Relaxed structures from a DFT study of these cases:
- an O vacancy with added N near the interface of amorphous Al2O3 on amorphous InGaZnO4
- an O vacancy near the interface of amorphous Al2O3 on amorphous InGaZnO4

They can include metastable forms and reference structures, such as a clean host or a free molecule. Learned potentials proposed many of the starting structures, and made any amorphous part.

A periodic cell (Al52Ga20In20NO157Zn20, charge -1), relaxed in r2SCAN:
270
Lattice="11 0 0 0 11 0 0 0 25.6374" pbc="T T T"
O 7.576 9.473 0.226
O 0.283 9.911 0.242
Ga 8.298 3.748 0.317
In 2.567 3.942 0.491
Zn 6.931 0.241 0.67
Zn 3.55 0.535 0.681
O 5.716 7.181 0.672
Ga 5.691 5.292 1.085
O 8.965 5.324 1.105
In 3.581 7.506 1.076
O 1.39 7.711 1.129
In 9.415 9.081 1.056
O 5.842 3.216 1.18
In 10.946 6.137 1.172
O 3.836 5.381 1.304
O 3.076 2.199 1.638
O 9.082 2.658 1.609
Zn 10.986 2.882 1.643
O 3.354 9.795 1.579
O 0.405 0.961 1.741
Zn 1.477 9.634 1.84
O 0.928 4.461 2.18
O 5.822 0.273 2.338
O 9.652 7.531 2.537
O 8.813 10.579 2.475
Ga 5.818 2.101 2.58
O 6.394 5.534 2.872
Zn 8.45 5.801 2.973
Ga 10.385 0.285 3.102
O 4.304 7.682 3.086
Ga 2.848 2.013 3.435
Zn 8.868 2.858 3.518
O 0.419 9.712 3.497
In 4.291 9.862 3.475
O 1.072 6.707 3.697
O 7.182 2.057 3.819
O 4.604 2.658 3.892
Zn 5.002 4.67 3.995
Ga 1.345 4.861 3.97
Ga 10.75 7.965 3.97
O 2.907 0.334 4.117
In 7.4 10.902 4.143
O 9.357 4.536 4.263
Zn 2.893 7.102 4.286
In 6.04 7.303 4.3
O 1.635 2.99 4.364
O 6.05 9.366 4.434
O 10.117 1.451 4.495
O 3.212 5.167 4.556
O 7.935 6.871 5.007
Zn 1.625 10.174 5.039
O 2.982 8.822 5.128
Ga 5.695 2.394 5.525
O 6.181 4.194 5.538
O 8.785 10.057 5.499
Zn 0.114 2.949 5.667
O 10.66 8.104 5.765
O 6.561 0.856 5.932
O 0.851 4.902 5.886
In 8.287 4.963 5.98
O 5.045 6.804 6.117
In 2.783 4.027 6.378
In 9.783 0.539 6.522
O 4.119 2.304 6.589
In 8.682 8.226 6.614
Zn 0.297 6.525 6.745
O 0.844 10.736 6.724
O 9.688 2.633 7.009
In 3.887 8.286 6.951
Zn 2.714 0.917 7.132
O 1.471 2.52 7.18
O 4.123 10.387 7.319
Zn 5.644 5.389 7.388
O 9.418 6.276 7.386
O 1.75 7.673 7.604
In 6.352 10.807 7.678
O 7.421 4.436 7.809
O 7.018 8.782 7.775
Ga 0.818 9.287 7.901
O 3.985 4.498 8.008
O 8.429 0.4 8.158
In 8.077 2.552 8.525
O 6.065 1.881 8.636
Ga 4.399 2.712 8.564
O 10.108 9.013 8.576
In 0.243 3.038 8.823
Zn 8.554 5.501 9.037
O 3.317 1.161 9.126
O 4.185 8.319 9.058
Ga 3.874 10.212 9.238
O 5.901 6.113 9.26
O 10.96 1.06 9.444
O 1.943 9.746 9.36
O 9.444 3.8 9.645
Zn 2.241 7.583 9.579
In 6.304 8.145 9.664
O 5.712 10.385 9.772
O 1.699 3.879 10.014
In 9.354 10.95 10.031
Zn 1.637 0.502 10.132
Ga 9.982 7.89 10.104
O 8.31 7.07 10.193
O 0.47 6.891 10.347
O 4.526 3.431 10.37
Ga 4.681 5.294 10.352
Zn 6.109 1.256 10.56
O 8.063 1.526 10.564
O 3.188 6.417 10.773
Ga 2.894 2.99 11.209
O 9.772 9.354 11.27
In 1.192 5.305 11.598
O 2.161 1.394 11.702
In 9.152 2.836 11.779
O 3.423 9.402 11.837
Zn 7.513 6.297 11.944
O 5.922 8.475 11.922
O 5.43 5.939 12.003
Ga 4.236 7.535 11.963
O 5.246 1.255 12.218
O 10.947 3.657 12.262
O 8.16 4.589 12.374
O 2.839 4.234 12.531
Zn 5.019 10.375 12.491
O 10.117 1.025 12.716
Ga 0.926 1.262 13.051
Ga 9.811 8.934 13.078
O 8.33 7.735 13.184
Ga 2.308 9.134 13.323
Zn 4.349 4.898 13.433
O 0.564 8.278 13.385
O 3.272 7.374 13.497
O 0.591 5.611 13.631
O 7.806 2.221 13.668
Ga 5.881 2.053 13.771
Ga 6.712 8.393 13.754
O 1.537 10.755 13.915
O 5.91 3.917 13.972
Al 7.748 4.094 14.023
O 6.304 10.131 14.047
Al 0.051 3.998 14.057
O 0.971 2.513 14.345
Al 0.658 6.992 14.627
O 9.502 9.936 14.559
In 9.258 1.07 14.76
O 9.427 3.823 14.835
O 7.486 5.602 15.036
O 3.115 9.235 15.115
O 5.739 7.586 15.207
O 4.114 5.7 15.34
Al 3.654 7.511 15.322
N 5.252 1.423 15.363
O 10.215 7.249 15.586
Al 6.163 10.934 15.643
O 1.974 6.787 15.734
Al 1.956 10.453 15.657
Al 5.828 5.668 15.801
O 3.037 3.418 15.874
Al 8.663 6.492 16.044
Al 9.826 8.992 16.032
Al 1.393 2.538 16.093
O 0.639 4.281 16.098
Al 2.446 5.062 16.095
O 7.859 0.249 16.22
O 2.192 1.004 16.35
Al 4.58 2.724 16.411
O 8.201 8.24 16.359
O 0.464 9.668 16.375
O 10.509 1.881 16.472
Al 9.803 3.579 16.659
O 5.72 4.119 16.786
O 5.549 9.723 16.792
Al 6.525 8.214 16.927
O 8.062 2.808 17.225
O 8.919 5.152 17.203
O 3.947 7.669 17.295
O 6.641 6.398 17.369
Al 7.259 4.318 17.614
Al 7.873 1.145 17.741
O 2.727 10.171 17.72
Al 4.195 9.32 17.829
O 2.497 5.233 17.869
O 4.24 1.991 17.994
O 1.506 2.594 18.086
Al 0.974 9.591 18.087
Al 2.615 1.075 18.164
Al 2.724 6.893 18.338
O 10.291 3.521 18.506
O 6.464 0.543 18.649
Al 10.857 1.798 18.635
Al 1.132 4.317 18.637
O 1.36 7.955 18.577
O 10.179 9.102 18.585
O 6.75 8.507 18.722
O 0.845 0.211 18.842
O 9.292 0.826 18.759
O 0.099 5.756 18.909
Al 7.192 6.79 19.137
Al 9.438 5.048 19.212
O 7.454 4.734 19.332
Al 10.677 7.448 19.286
O 8.926 6.835 19.35
Al 5.096 1.526 19.481
O 4.549 9.35 19.633
Al 9.467 10.32 19.66
Al 6.375 9.985 19.774
O 3.295 0.888 19.93
O 3.452 6.75 19.953
O 1.862 4.254 20.351
O 5.944 6.393 20.352
O 0.422 1.922 20.461
O 5.979 2.806 20.472
O 7.978 10.187 20.519
Al 0.969 0.209 20.718
Al 4.842 7.772 20.736
Al 6.153 4.628 20.779
O 5.554 0.357 20.887
O 9.757 4.708 20.949
O 2.049 9.75 20.862
O 0.091 7.479 21.019
Al 3.742 10.464 20.951
Al 2.943 5.479 21.056
O 10.43 10.386 21.095
Al 1.291 3.002 21.475
O 6.19 8.776 21.481
O 4.371 4.581 21.641
Al 6.588 1.658 21.819
Al 0.049 5.779 21.809
Al 1.654 8.17 21.775
O 3.612 8.244 22.012
Al 7.583 9.615 22.137
O 1.82 6.282 22.162
O 8.258 2.338 22.258
O 7.182 4.854 22.306
Al 8.864 4.187 22.391
O 0.997 0.47 22.544
O 2.687 2.461 22.507
O 0.432 3.975 22.643
O 3.86 10.925 22.77
Al 4.14 3.373 22.916
Al 10.604 10.243 22.873
O 6.984 0.102 23.018
O 9.052 9.077 22.998
O 5.606 2.399 23.134
O 9.787 5.935 23.102
Al 2.467 0.857 23.31
O 0.759 8.857 23.283
O 5.024 6.435 23.632
Al 4.146 7.907 23.635
Al 6.578 5.753 23.715
Al 5.345 10.822 23.743
Al 9.279 7.461 23.764
Al 8.695 1.715 23.875
O 9.993 0.529 24.198
O 9.306 3.537 24.212
O 7.582 7.157 24.201
Al 0.091 3.938 24.334
O 5.358 9.119 24.265
O 4.057 3.477 24.687
O 2.828 8.044 24.767
O 2.147 0.54 24.973
Al 5.709 2.643 25.024
Al 1.044 8.391 25.014
O 6.693 4.599 25.103
O 5.191 0.808 25.23
O 7.497 1.946 25.187
O 0.989 5.151 25.219
O 10.263 7.662 25.235
Al 6.559 8.213 25.207
O 0.581 2.579 25.347
Al 0.441 0.743 25.506

A periodic cell (Al52Ga20In20NO157Zn20, net moment 1 μB), relaxed in r2SCAN:
270
Lattice="11 0 0 0 11 0 0 0 25.6374" pbc="T T T"
O 7.595 9.476 0.233
O 0.307 9.917 0.25
Ga 8.318 3.753 0.321
In 2.591 3.945 0.491
Zn 6.975 0.252 0.689
Zn 3.586 0.532 0.694
O 5.733 7.178 0.68
Ga 5.712 5.292 1.089
O 8.985 5.328 1.107
In 3.599 7.502 1.088
O 1.41 7.715 1.149
In 9.434 9.088 1.061
O 5.877 3.225 1.185
In 10.965 6.144 1.183
O 3.857 5.377 1.322
O 3.109 2.203 1.637
O 9.099 2.661 1.617
Zn -0.001 2.893 1.643
O 3.369 9.796 1.591
O 0.428 0.974 1.75
Zn 1.492 9.636 1.852
O 0.942 4.468 2.185
O 5.838 0.277 2.349
O 8.809 10.601 2.467
Ga 5.816 2.107 2.58
O 9.649 7.543 2.55
O 6.407 5.542 2.883
Zn 8.459 5.809 2.964
Ga 10.383 0.303 3.091
O 4.309 7.682 3.1
Ga 2.856 2.016 3.428
Zn 8.856 2.869 3.516
O 0.409 9.723 3.497
In 4.297 9.865 3.484
O 1.051 6.712 3.718
O 7.172 2.068 3.836
O 4.606 2.671 3.891
Zn 4.995 4.681 3.987
Ga 1.343 4.865 3.971
Ga 10.738 7.982 3.988
O 2.921 0.344 4.127
In 7.393 10.903 4.142
O 9.347 4.543 4.268
Zn 2.874 7.114 4.273
In 6.043 7.304 4.309
O 1.647 2.992 4.362
O 10.108 1.458 4.494
O 6.044 9.369 4.459
O 3.207 5.182 4.561
O 7.938 6.893 5.026
Zn 1.621 10.197 5.021
O 2.968 8.831 5.128
Ga 5.711 2.392 5.509
O 6.166 4.202 5.546
O 8.778 10.044 5.491
Zn 0.105 2.937 5.644
O 10.668 8.117 5.792
O 6.574 0.857 5.947
O 0.836 4.877 5.882
In 8.259 4.977 5.97
O 5.07 6.804 6.141
In 2.779 4.006 6.352
In 9.762 0.532 6.505
O 4.121 2.285 6.572
In 8.674 8.232 6.629
Zn 0.282 6.497 6.726
O 0.821 10.734 6.706
In 3.874 8.272 6.935
O 9.698 2.616 7.021
Zn 2.711 0.893 7.109
O 1.471 2.495 7.158
O 4.129 10.373 7.337
Zn 5.622 5.361 7.398
O 9.408 6.271 7.386
O 1.746 7.633 7.584
In 6.313 10.811 7.694
O 7.415 4.426 7.809
O 7.015 8.801 7.819
Ga 0.781 9.234 7.819
O 3.957 4.478 8.006
O 8.404 0.396 8.154
In 8.075 2.544 8.507
Ga 4.371 2.691 8.526
O 10.078 8.989 8.54
O 6.053 1.876 8.617
In 0.243 3.031 8.78
Zn 8.557 5.481 9.023
O 4.17 8.284 9.039
O 3.284 1.157 9.114
O 5.876 6.051 9.307
O 1.891 9.737 9.284
Ga 3.82 10.173 9.25
O 10.9 1.1 9.516
O 9.451 3.792 9.637
Zn 2.232 7.577 9.557
In 6.28 8.085 9.643
O 5.633 10.4 9.863
O 1.688 3.856 10.005
In 9.306 10.929 10.01
Zn 1.594 0.487 10.074
Ga 9.962 7.864 10.065
O 8.301 7.015 10.21
O 0.469 6.896 10.336
O 4.535 3.373 10.361
Ga 4.659 5.236 10.395
Zn 6.076 1.387 10.539
O 8.044 1.535 10.586
O 3.163 6.391 10.79
Ga 2.876 2.944 11.168
O 9.719 9.324 11.234
In 1.224 5.316 11.584
O 3.34 9.372 11.607
O 2.157 1.341 11.677
In 9.227 2.856 11.706
O 5.872 8.41 11.851
Zn 7.497 6.197 11.951
Ga 4.206 7.475 11.967
O 5.378 5.886 12.076
Zn 5.06 10.296 12.072
O 5.234 1.207 12.209
O 10.943 3.758 12.27
O 8.046 4.442 12.386
O 2.872 4.192 12.491
O 10.14 1.109 12.741
Ga 0.949 1.274 13.043
Ga 9.749 8.844 13.033
O 8.233 7.693 13.142
Ga 2.198 9.177 13.057
O 0.541 8.267 13.277
Zn 4.374 4.744 13.47
O 3.273 7.654 13.534
O 0.752 5.63 13.667
Ga 6.647 8.39 13.72
Ga 5.934 1.888 13.75
O 7.774 2.096 13.913
O 1.593 10.716 13.896
O 5.877 3.726 14.022
O 5.987 10.077 13.95
Al 0.099 4.038 14.061
Al 7.719 4.008 14.075
O 1.045 2.541 14.315
O 9.441 9.941 14.399
Al 0.63 7.055 14.622
In 9.352 1.042 14.815
O 9.451 3.842 14.8
O 7.416 5.582 15.006
O 5.687 7.659 15.216
O 3.413 9.508 15.238
N 5.027 1.306 15.329
O 4.116 5.743 15.296
Al 3.685 7.583 15.342
Al 4.961 10.437 15.33
O 10.164 7.285 15.495
O 1.992 6.921 15.71
Al 1.923 10.465 15.669
O 3.058 3.47 15.853
Al 5.817 5.724 15.869
O 0.667 4.322 16.049
Al 2.424 5.137 16.045
Al 8.666 6.503 15.965
Al 1.418 2.557 16.087
Al 9.566 9.346 16.092
O 2.279 1.029 16.312
O 8.142 8.222 16.289
O 0.423 9.731 16.346
O 10.611 1.931 16.438
Al 4.551 2.787 16.454
O 8.619 10.892 16.533
Al 9.85 3.591 16.621
O 5.756 4.095 16.772
Al 6.526 8.282 16.947
O 5.494 9.766 16.86
O 8.078 2.663 17.13
O 8.875 5.114 17.135
O 3.919 7.685 17.305
O 6.564 6.461 17.371
Al 7.316 4.178 17.601
O 2.712 10.181 17.736
Al 8.031 1.002 17.766
O 2.492 5.265 17.823
Al 4.16 9.3 17.933
O 4.292 1.981 17.986
O 1.55 2.616 18.081
Al 0.928 9.618 18.075
Al 2.634 1.074 18.19
Al 2.703 6.908 18.353
O 10.312 3.543 18.476
O 6.547 0.521 18.637
Al 1.16 4.345 18.64
O 1.348 7.985 18.563
O 10.18 9.15 18.63
Al 10.904 1.84 18.714
O 6.778 8.534 18.727
O 0.878 0.243 18.855
O 9.349 0.934 18.948
O 0.11 5.774 18.893
Al 7.189 6.79 19.095
Al 9.451 5.057 19.21
O 7.477 4.696 19.29
O 8.927 6.829 19.305
Al 10.672 7.47 19.281
Al 5.171 1.508 19.471
O 4.574 9.341 19.68
Al 9.504 10.362 19.728
Al 6.424 9.984 19.795
O 3.359 0.886 19.918
O 3.465 6.763 19.949
O 1.894 4.278 20.344
O 5.969 6.382 20.332
O 0.496 1.946 20.489
O 6.015 2.8 20.47
O 8.013 10.178 20.558
Al 1.007 0.219 20.755
Al 6.18 4.621 20.774
Al 4.876 7.763 20.767
O 5.603 0.352 20.881
O 9.78 4.717 20.943
O 2.088 9.767 20.881
O 0.107 7.488 21.012
Al 3.781 10.477 20.975
Al 2.971 5.5 21.068
O 10.477 10.397 21.143
Al 1.346 3.036 21.497
O 6.225 8.76 21.502
O 4.399 4.589 21.635
Al 6.627 1.657 21.831
Al 0.066 5.796 21.812
Al 1.674 8.182 21.785
O 3.635 8.237 22.028
O 1.837 6.296 22.164
Al 7.609 9.607 22.171
O 8.292 2.342 22.267
O 7.208 4.859 22.298
Al 8.891 4.194 22.393
O 2.728 2.478 22.518
O 1.038 0.482 22.575
O 0.461 3.999 22.647
O 3.901 10.944 22.78
Al 4.182 3.39 22.924
Al 10.639 10.253 22.914
O 7.004 0.102 23.031
O 9.084 9.084 23.029
O 5.644 2.412 23.137
O 9.803 5.943 23.101
Al 2.51 0.876 23.332
O 0.788 8.858 23.298
O 5.048 6.43 23.627
Al 6.605 5.755 23.714
Al 4.168 7.901 23.651
Al 9.301 7.463 23.781
Al 5.376 10.822 23.768
Al 8.733 1.73 23.888
O 10.026 0.541 24.218
O 9.338 3.547 24.218
O 7.602 7.16 24.21
Al 0.12 3.953 24.34
O 5.376 9.117 24.28
O 4.09 3.486 24.693
O 2.85 8.035 24.783
O 2.183 0.547 24.991
Al 5.742 2.651 25.028
Al 1.07 8.389 25.029
O 6.718 4.601 25.102
O 5.225 0.817 25.244
O 7.53 1.954 25.194
O 1.015 5.165 25.227
O 10.289 7.662 25.249
Al 6.581 8.213 25.221
O 0.615 2.591 25.352
Al 0.475 0.753 25.517

A periodic cell (Al52Ga20In20NO157Zn20, net moment 1 μB), relaxed in r2SCAN:
270
Lattice="11 0 0 0 11 0 0 0 25.6374" pbc="T T T"
O 7.576 9.478 0.224
O 0.281 9.914 0.245
Ga 8.297 3.754 0.32
In 2.57 3.945 0.497
Zn 6.944 0.248 0.682
Zn 3.55 0.537 0.684
O 5.708 7.183 0.662
Ga 5.691 5.296 1.083
O 8.965 5.33 1.101
In 3.578 7.509 1.079
O 1.39 7.715 1.134
In 9.413 9.085 1.057
O 5.848 3.223 1.18
In 10.947 6.141 1.175
O 3.836 5.383 1.314
O 3.08 2.2 1.642
O 9.082 2.662 1.612
Zn 10.986 2.888 1.645
O 3.347 9.803 1.589
O 0.406 0.966 1.745
Zn 1.47 9.637 1.846
O 0.928 4.467 2.183
O 5.823 0.28 2.349
O 9.643 7.539 2.54
O 8.798 10.594 2.466
Ga 5.803 2.11 2.579
O 6.391 5.546 2.871
Zn 8.445 5.81 2.964
Ga 10.371 0.295 3.095
O 4.295 7.69 3.09
Ga 2.841 2.018 3.438
Zn 8.856 2.871 3.515
O 0.403 9.722 3.5
In 4.277 9.87 3.486
O 1.052 6.712 3.708
O 7.166 2.078 3.825
O 4.594 2.673 3.892
Zn 4.987 4.684 3.983
Ga 1.335 4.867 3.975
Ga 10.735 7.976 3.977
O 2.903 0.348 4.143
In 7.381 10.911 4.134
O 9.351 4.547 4.262
Zn 2.874 7.112 4.278
In 6.03 7.312 4.297
O 1.628 2.998 4.364
O 10.105 1.46 4.492
O 6.032 9.376 4.453
O 3.202 5.179 4.565
O 7.926 6.886 5.006
Zn 1.606 10.184 5.04
O 2.96 8.827 5.131
Ga 5.704 2.41 5.512
O 6.168 4.217 5.537
O 8.768 10.056 5.484
Zn 0.115 2.948 5.663
O 10.651 8.117 5.777
O 6.569 0.874 5.936
O 0.843 4.902 5.897
In 8.274 4.979 5.97
O 5.047 6.815 6.123
In 2.783 4.039 6.383
In 9.766 0.54 6.497
O 4.128 2.32 6.589
In 8.663 8.232 6.601
Zn 0.282 6.527 6.741
O 0.823 10.742 6.728
In 3.871 8.284 6.944
O 9.707 2.627 7.023
Zn 2.723 0.922 7.109
O 1.482 2.518 7.176
O 4.127 10.389 7.315
Zn 5.64 5.383 7.371
O 9.4 6.291 7.389
O 1.734 7.673 7.61
In 6.338 10.814 7.67
O 7.42 4.428 7.8
O 7.021 8.801 7.79
Ga 0.801 9.286 7.893
O 3.984 4.505 8.03
O 8.419 0.406 8.145
In 8.075 2.55 8.514
O 6.061 1.877 8.635
Ga 4.393 2.708 8.556
O 10.101 9.034 8.609
In 0.237 3.039 8.8
Zn 8.536 5.507 9.029
O 3.311 1.163 9.12
O 4.179 8.316 9.054
Ga 3.858 10.211 9.226
O 5.912 6.104 9.255
O 1.935 9.754 9.348
O 10.936 1.098 9.516
O 9.436 3.804 9.644
Zn 2.233 7.589 9.578
In 6.295 8.136 9.651
O 5.685 10.385 9.805
O 1.687 3.885 10.006
In 9.34 10.925 9.998
Zn 1.629 0.509 10.118
Ga 9.975 7.894 10.127
O 8.305 7.064 10.213
Ga 4.675 5.28 10.323
O 4.527 3.414 10.377
O 0.469 6.906 10.368
Zn 6.1 1.269 10.54
O 8.054 1.513 10.575
O 3.184 6.399 10.759
Ga 2.875 2.995 11.192
O 9.747 9.361 11.292
In 1.193 5.31 11.594
O 2.17 1.389 11.699
In 9.188 2.841 11.723
O 3.396 9.367 11.812
Zn 7.519 6.269 11.944
O 5.903 8.468 11.932
O 5.428 5.927 11.995
Ga 4.218 7.509 11.953
O 5.214 1.22 12.211
O 10.963 3.654 12.261
O 8.146 4.545 12.38
Zn 5.034 10.32 12.364
O 2.832 4.225 12.533
O 10.112 1.048 12.745
Ga 0.931 1.263 13.038
Ga 9.795 8.942 13.095
O 8.316 7.73 13.201
Ga 2.302 9.13 13.314
Zn 4.343 4.906 13.419
O 0.553 8.288 13.397
O 3.267 7.365 13.497
O 0.582 5.609 13.633
Ga 5.899 2.059 13.669
O 7.771 2.187 13.733
Ga 6.694 8.39 13.746
O 1.543 10.756 13.913
O 5.892 3.884 13.972
Al 7.755 4.067 14.033
O 6.266 10.138 14.041
Al 0.06 3.988 14.052
O 0.984 2.504 14.345
Al 0.652 6.993 14.623
O 9.488 9.938 14.59
In 9.3 1.08 14.767
O 9.434 3.785 14.831
O 7.484 5.58 15.033
O 3.132 9.242 15.104
O 5.744 7.584 15.213
O 4.118 5.696 15.338
Al 3.651 7.51 15.318
N 5.313 1.465 15.387
O 10.216 7.246 15.596
Al 6.211 10.862 15.648
O 1.971 6.792 15.729
Al 1.961 10.445 15.654
Al 5.83 5.684 15.799
O 3.04 3.423 15.851
Al 8.661 6.491 16.039
Al 1.398 2.522 16.092
O 0.646 4.273 16.087
Al 2.427 5.069 16.083
Al 9.838 8.982 16.056
O 7.828 0.315 16.212
O 2.273 1.008 16.318
O 8.196 8.243 16.361
O 0.476 9.674 16.375
O 10.531 1.87 16.475
Al 4.546 2.808 16.481
Al 9.819 3.577 16.661
O 5.739 4.114 16.776
O 5.545 9.715 16.794
Al 6.524 8.194 16.941
O 8.063 2.812 17.232
O 8.933 5.149 17.19
O 3.956 7.658 17.294
O 6.651 6.38 17.368
Al 7.281 4.336 17.616
O 2.736 10.167 17.709
Al 7.878 1.156 17.772
Al 4.195 9.304 17.848
O 2.509 5.219 17.857
O 4.256 1.997 18.003
O 1.523 2.582 18.068
Al 0.987 9.585 18.089
Al 2.624 1.06 18.173
Al 2.734 6.878 18.344
O 10.304 3.514 18.502
O 6.462 0.534 18.645
Al 10.869 1.792 18.642
Al 1.147 4.308 18.644
O 1.372 7.948 18.569
O 10.187 9.097 18.567
O 6.748 8.493 18.722
O 0.865 0.211 18.832
O 9.305 0.813 18.754
O 0.114 5.748 18.901
Al 9.454 5.044 19.22
Al 7.204 6.78 19.154
O 7.468 4.737 19.333
O 8.94 6.832 19.34
Al 10.691 7.44 19.282
Al 5.105 1.515 19.501
O 4.551 9.338 19.636
Al 9.472 10.305 19.66
Al 6.376 9.968 19.793
O 3.316 0.873 19.921
O 3.461 6.738 19.955
O 1.874 4.243 20.349
O 5.95 6.382 20.355
O 0.436 1.92 20.452
O 5.994 2.798 20.473
O 7.985 10.18 20.517
Al 0.974 0.204 20.721
Al 4.848 7.759 20.747
Al 6.157 4.619 20.793
O 5.563 0.347 20.891
O 2.051 9.747 20.852
O 9.769 4.705 20.951
O 0.1 7.476 21.012
Al 3.746 10.449 20.964
Al 2.949 5.471 21.064
O 10.438 10.38 21.089
Al 1.295 2.998 21.482
O 6.202 8.771 21.468
O 4.378 4.569 21.64
Al 6.6 1.652 21.832
Al 0.055 5.781 21.819
Al 1.656 8.171 21.779
O 3.616 8.256 22.01
Al 7.588 9.613 22.143
O 1.828 6.282 22.162
O 8.267 2.337 22.262
O 7.189 4.853 22.308
Al 8.871 4.191 22.398
O 1.002 0.472 22.538
O 2.692 2.458 22.506
O 0.44 3.978 22.646
O 3.864 10.927 22.772
Al 4.144 3.368 22.923
Al 10.607 10.245 22.876
O 6.984 0.098 23.017
O 9.059 9.078 22.997
O 5.61 2.395 23.137
O 9.788 5.938 23.1
Al 2.47 0.857 23.314
O 0.764 8.859 23.282
O 5.025 6.438 23.604
Al 4.146 7.909 23.638
Al 6.579 5.757 23.715
Al 9.28 7.462 23.769
Al 5.347 10.826 23.752
Al 8.708 1.724 23.883
O 10.001 0.532 24.196
O 9.313 3.542 24.214
O 7.581 7.163 24.198
Al 0.098 3.941 24.339
O 5.361 9.12 24.259
O 4.059 3.477 24.69
O 2.829 8.044 24.768
O 2.148 0.537 24.974
Al 5.713 2.644 25.028
Al 1.045 8.394 25.018
O 6.693 4.605 25.102
O 5.196 0.81 25.238
O 7.503 1.95 25.188
O 0.994 5.155 25.221
O 10.266 7.665 25.236
Al 6.561 8.219 25.208
O 0.586 2.58 25.35
Al 0.443 0.746 25.511
